Relaxed surfaces of Ti8C4O3 (C2/m)

Miller indices refer to the conventional cell with roughly a = 8.6 Å, b = 8.6 Å, c = 6.1 Å, beta = 134.8°. A slab's termination, or an adsorbate's site, needn't be the most stable one. Unless it was free, the lattice is the bulk crystal's, which may come from another functional.

A (20-1) slab (8 C, 6 O and 16 Ti atoms), relaxed in RPBE with the first 15 atoms held:
30
Lattice="6.1421 0 0 -0.0308 6.1421 0 0 0 21.2741" pbc="T T F"
C 4.609 1.516 6.013
C 1.493 4.617 6.013
C 4.583 4.606 6.04
Ti 3.096 3.112 6.169
Ti 6.045 3.132 6.206
Ti 3.102 6.06 6.206
Ti 6.048 6.078 6.233
Ti 4.521 4.543 8.189
Ti 1.563 1.571 8.348
Ti 4.503 1.603 8.268
C 3.042 3.057 8.268
O 6.113 3.057 8.268
Ti 1.581 4.511 8.268
O 3.027 6.128 8.268
O 6.098 6.128 8.268
Ti 0.001 0.001 10.403
Ti 3.01 0.02 10.428
C 1.506 1.514 10.429
C 4.579 1.518 10.423
Ti 0.005 3.01 10.428
Ti 3.008 3.023 10.416
C 1.495 4.587 10.423
Ti 4.628 1.444 12.432
Ti 1.421 4.635 12.432
Ti 4.609 4.632 12.421
Ti 1.441 1.448 12.465
O 6.106 3.045 12.643
O 3.014 6.121 12.643
O 3.037 3.052 12.726
C 6.075 6.106 12.693

A (20-1) slab (8 C, 6 O and 16 Ti atoms), relaxed in RPBE with the first 15 atoms held:
30
Lattice="6.1421 0 0 -0.0308 6.1421 0 0 0 21.2741" pbc="T T F"
O 3.04 3.055 6.048
O 6.106 3.047 6.128
O 3.016 6.122 6.128
C 6.075 6.106 6.07
Ti 1.441 1.448 6.296
Ti 4.63 1.444 6.334
Ti 1.421 4.637 6.334
Ti 4.612 4.635 6.353
Ti 0.02 0.02 8.348
Ti 2.992 0.038 8.343
C 1.507 1.515 8.343
C 4.579 1.515 8.343
Ti 0.023 2.992 8.343
Ti 2.995 3.01 8.337
C 1.492 4.586 8.343
Ti 1.573 1.581 10.425
Ti 4.515 1.599 10.477
C 3.042 3.057 10.493
O 6.113 3.056 10.507
Ti 1.576 4.523 10.477
Ti 4.519 4.542 10.515
O 3.025 6.128 10.507
O 6.089 6.119 10.528
Ti 6.044 6.074 12.535
Ti 3.097 3.112 12.581
Ti 6.043 3.132 12.552
Ti 3.102 6.059 12.552
C 4.581 4.604 12.69
C 4.609 1.517 12.752
C 1.494 4.616 12.752

A (20-1) slab with CO added as an adsorbate (9 C, 7 O and 16 Ti atoms), relaxed in RPBE with the first 15 atoms held:
32
Lattice="6.1421 0 0 -0.0308 6.1421 0 0 0 21.2741" pbc="T T F"
O 3.04 3.055 6.048
O 6.106 3.047 6.128
O 3.016 6.122 6.128
C 6.075 6.106 6.07
Ti 1.441 1.448 6.296
Ti 4.63 1.444 6.334
Ti 1.421 4.637 6.334
Ti 4.612 4.635 6.353
Ti 0.02 0.02 8.348
Ti 2.992 0.038 8.343
C 1.507 1.515 8.343
C 4.579 1.515 8.343
Ti 0.023 2.992 8.343
Ti 2.995 3.01 8.337
C 1.492 4.586 8.343
Ti 1.585 4.531 10.443
Ti 1.59 1.585 10.503
Ti 4.502 1.593 10.468
C 3.044 3.072 10.512
O 6.114 3.068 10.503
Ti 4.512 4.539 10.543
O 3.017 6.123 10.54
O 6.084 6.105 10.515
Ti 6.065 3.08 12.542
Ti 6.048 6.108 12.511
C 4.659 1.515 12.602
Ti 3.021 6.111 12.65
Ti 3.04 3.067 12.651
C 1.488 4.603 12.691
C 4.543 4.6 12.676
C 1.442 1.519 12.839
O 2.343 1.487 13.89
